Relaxed surfaces of MgBiSbO6 (P-421m)

Miller indices refer to the conventional cell with roughly a = 4.7 Å, c = 9.5 Å. A slab's termination, or an adsorbate's site, needn't be the most stable one. Unless it was free, the lattice is the bulk crystal's, which may come from another functional.

A (110) slab (8 Bi, 8 Mg, 48 O and 8 Sb atoms), relaxed in r2SCAN+rVV10:
72
Lattice="6.6823 0 0 0 9.5375 0 0 0 27.1447" pbc="T T F"
O 1.671 2.196 7.09
O 1.671 5.544 7.112
O 1.671 8.801 7.218
Bi 1.671 3.92 8.229
Mg 1.671 7.167 8.308
Sb 1.671 0.717 8.404
O 3.753 0.719 8.447
O 6.27 0.719 8.447
O 3.78 3.929 8.423
O 6.244 3.929 8.423
O 3.743 7.307 8.408
O 6.28 7.307 8.408
Mg 5.012 2.329 8.704
Bi 5.012 5.584 8.659
Sb 5.012 8.806 8.762
O 1.671 2.281 9.685
O 1.671 5.566 9.725
O 1.671 8.838 9.867
O 5.012 2.264 10.69
O 5.012 5.61 10.684
O 5.012 8.793 10.674
Mg 1.671 2.338 11.747
Bi 1.671 5.628 11.763
Sb 1.671 8.81 11.834
O 0.328 0.747 11.886
O 3.013 0.747 11.886
O 0.381 3.946 11.879
O 2.96 3.946 11.879
O 0.369 7.295 11.882
O 2.972 7.295 11.882
Sb 5.012 0.769 12.008
Bi 5.012 3.936 12.026
Mg 5.012 7.206 12.032
O 5.012 2.268 13.297
O 5.012 5.598 13.28
O 5.012 8.826 13.291
O 1.671 2.268 13.847
O 1.671 5.598 13.865
O 1.671 8.826 13.853
Sb 1.671 0.769 15.137
Bi 1.671 3.936 15.119
Mg 1.671 7.206 15.112
O 3.669 0.747 15.259
O 6.354 0.747 15.259
O 3.722 3.946 15.266
O 6.301 3.946 15.266
O 3.71 7.295 15.263
O 6.313 7.295 15.263
Sb 5.012 8.81 15.311
Mg 5.012 2.338 15.398
Bi 5.012 5.628 15.381
O 1.671 2.264 16.455
O 1.671 5.61 16.461
O 1.671 8.793 16.47
O 5.012 8.838 17.277
O 5.012 5.566 17.42
O 5.012 2.281 17.459
Mg 1.671 2.329 18.441
Sb 1.671 8.806 18.383
Bi 1.671 5.584 18.486
O 0.412 0.719 18.697
O 2.929 0.719 18.697
Sb 5.012 0.717 18.74
O 0.439 3.929 18.722
O 2.903 3.929 18.722
O 0.402 7.307 18.737
O 2.939 7.307 18.737
Mg 5.012 7.167 18.837
Bi 5.012 3.92 18.916
O 5.012 8.801 19.926
O 5.012 5.544 20.033
O 5.012 2.196 20.055

A (100) slab (6 Bi, 6 Mg, 36 O and 6 Sb atoms), relaxed in r2SCAN+rVV10:
54
Lattice="4.7251 0 0 0 9.5375 0 0 0 28.1545" pbc="T T F"
O 2.958 0.676 7.105
O 3.117 4.037 7.057
O 3.252 7.325 7.163
Mg 2.453 2.349 8.077
Bi 2.494 5.613 8.073
Sb 2.475 8.817 8.234
O 1.355 3.972 8.927
O 1.354 7.272 8.9
O 1.323 0.703 9.077
O 3.783 2.243 9.623
O 3.778 5.621 9.666
O 3.779 8.781 9.677
Bi 0.024 3.93 10.492
Mg 0.049 7.199 10.541
Sb 0.024 0.75 10.562
O 0.949 2.273 11.433
O 0.964 5.591 11.399
O 0.996 8.8 11.459
O 3.344 0.73 11.981
O 3.318 3.946 11.988
O 3.33 7.283 12.002
Mg 2.392 2.331 12.892
Bi 2.4 5.613 12.887
Sb 2.392 8.793 12.905
O 1.438 0.728 13.818
O 1.491 3.95 13.792
O 1.469 7.273 13.804
O 3.801 8.809 14.336
O 3.832 2.264 14.351
O 3.853 5.588 14.362
Sb 0.029 0.745 15.25
Bi 0.037 3.925 15.268
Mg 0.03 7.207 15.263
O 0.968 2.255 16.153
O 0.955 5.591 16.166
O 0.981 8.808 16.173
O 3.359 0.737 16.696
O 3.312 7.264 16.721
O 3.327 3.947 16.756
Mg 2.412 2.339 17.614
Sb 2.386 8.788 17.593
Bi 2.387 5.608 17.663
O 1.417 0.756 18.478
O 1.415 3.917 18.489
O 1.421 7.294 18.532
O 3.686 8.835 19.077
O 3.718 5.565 19.227
O 3.717 2.266 19.255
Sb 0.113 0.721 19.921
Bi 0.131 3.925 20.082
Mg 0.09 7.189 20.077
O 0.889 2.213 20.991
O 0.596 8.861 21.049
O 0.754 5.5 21.097

A (101) slab (6 Bi, 6 Mg, 36 O and 6 Sb atoms), relaxed in r2SCAN+rVV10:
54
Lattice="4.7251 0 0 0 10.6438 0 0 0 27.3777" pbc="T T F"
O 4.19 7.272 7.218
O 1.043 3.764 7.278
Mg 0.073 5.431 7.644
O 3.84 9.886 8.46
O 1.528 1.064 8.75
Bi 2.133 3.021 8.758
O 3.282 4.864 8.795
Sb 4.605 8.112 8.833
O 1.043 6.479 9.051
O 3.854 2.348 9.768
Bi 4.689 0.396 9.957
O 3.306 7.515 10.145
O 0.955 9.132 10.141
Sb 2.364 5.783 10.312
O 1.411 4.044 10.409
O 3.237 10.416 11.369
O 3.778 5.169 11.532
O 0.825 1.453 11.587
Mg 4.668 3.31 11.565
Mg 2.318 8.563 11.591
O 1.409 6.705 11.786
O 3.212 2.726 12.823
Bi 2.308 0.82 12.925
O 3.781 7.847 12.881
Sb 4.706 6.079 13.028
O 1.415 9.581 13.103
O 0.894 4.325 13.15
O 3.256 5.426 14.228
O 3.778 0.17 14.275
Sb 2.343 3.672 14.35
O 1.418 1.904 14.497
Bi 4.67 8.931 14.453
O 0.849 7.025 14.555
O 3.772 3.046 15.592
Mg 4.68 1.187 15.787
O 1.415 4.581 15.845
Mg 2.306 6.441 15.813
O 3.188 8.298 15.791
O 0.874 9.979 16.009
O 3.774 5.707 16.969
Sb 0.002 3.968 17.066
O 3.318 0.619 17.237
O 0.944 2.235 17.232
Bi 2.327 9.355 17.421
O 1.492 7.402 17.61
O 3.405 3.272 18.327
Sb 2.242 1.639 18.545
O 0.919 4.887 18.583
Bi 4.495 6.73 18.62
O 3.891 8.686 18.628
O 1.477 10.509 18.918
Mg 2.436 4.32 19.733
O 3.406 5.987 20.1
O 1.828 2.479 20.159

A (110) slab (12 Bi, 12 Mg, 72 O and 12 Sb atoms), relaxed in r2SCAN+rVV10 with the first 36 atoms held:
108
Lattice="6.6823 0 0 0 9.5375 0 0 0 33.827" pbc="T T F"
O 1.671 2.254 13.948
O 1.671 8.809 13.912
O 1.671 5.592 13.968
Sb 1.671 0.736 15.243
O 3.681 0.728 15.243
O 6.342 0.728 15.243
Mg 5.012 2.322 15.243
Bi 1.671 3.917 15.243
O 3.736 3.945 15.243
O 6.287 3.945 15.243
Bi 5.012 5.62 15.243
Mg 1.671 7.216 15.243
O 3.717 7.284 15.243
O 6.306 7.284 15.243
Sb 5.012 8.802 15.243
O 1.671 2.254 16.538
O 1.671 5.592 16.518
O 1.671 8.809 16.574
O 5.012 2.254 17.289
O 5.012 5.592 17.309
O 5.012 8.809 17.253
O 0.34 0.728 18.584
O 3.001 0.728 18.584
Sb 5.012 0.736 18.584
Mg 1.671 2.322 18.584
O 0.395 3.945 18.584
O 2.946 3.945 18.584
Bi 5.012 3.917 18.584
Bi 1.671 5.62 18.584
Mg 5.012 7.216 18.584
O 0.376 7.284 18.584
O 2.965 7.284 18.584
Sb 1.671 8.802 18.584
O 5.012 2.254 19.879
O 5.012 5.592 19.859
O 5.012 8.809 19.915
O 1.671 2.194 7.145
O 1.671 5.539 7.184
O 1.671 8.786 7.266
Bi 1.671 3.913 8.301
Sb 1.671 0.71 8.449
O 3.752 0.709 8.438
O 6.271 0.709 8.438
O 3.782 3.91 8.415
O 6.241 3.91 8.415
Mg 1.671 7.159 8.385
O 3.741 7.304 8.381
O 6.282 7.304 8.381
Bi 5.012 5.574 8.602
Mg 5.012 2.313 8.656
Sb 5.012 8.795 8.734
O 1.671 2.266 9.743
O 1.671 5.554 9.803
O 1.671 8.83 9.911
O 5.012 2.235 10.639
O 5.012 5.602 10.628
O 5.012 8.781 10.647
Mg 1.671 2.323 11.831
O 0.326 0.737 11.91
O 3.015 0.737 11.91
O 0.379 3.929 11.907
O 2.962 3.929 11.907
Bi 5.012 3.919 11.937
Bi 1.671 5.618 11.856
O 0.367 7.287 11.914
O 2.974 7.287 11.914
Sb 1.671 8.799 11.892
Sb 5.012 0.754 11.974
Mg 5.012 7.199 11.97
O 5.012 2.266 13.231
O 5.012 5.59 13.185
O 5.012 8.805 13.249
O 1.671 2.266 20.595
O 1.671 5.59 20.642
O 1.671 8.805 20.578
O 3.667 0.737 21.917
O 6.356 0.737 21.917
Sb 1.671 0.754 21.853
Bi 1.671 3.919 21.89
O 3.72 3.929 21.92
O 6.303 3.929 21.92
Mg 1.671 7.199 21.857
O 3.708 7.287 21.913
O 6.315 7.287 21.913
Sb 5.012 8.799 21.935
Mg 5.012 2.323 21.996
Bi 5.012 5.618 21.971
O 1.671 2.235 23.188
O 1.671 5.602 23.199
O 1.671 8.781 23.18
O 5.012 8.83 23.916
O 5.012 5.554 24.024
O 5.012 2.266 24.084
Sb 1.671 8.795 25.093
Mg 1.671 2.313 25.171
Bi 1.671 5.574 25.225
O 0.411 0.709 25.389
O 2.93 0.709 25.389
Sb 5.012 0.71 25.378
O 0.441 3.91 25.412
O 2.9 3.91 25.412
Mg 5.012 7.159 25.442
O 0.4 7.304 25.446
O 2.941 7.304 25.446
Bi 5.012 3.913 25.526
O 5.012 5.539 26.643
O 5.012 8.786 26.561
O 5.012 2.194 26.682
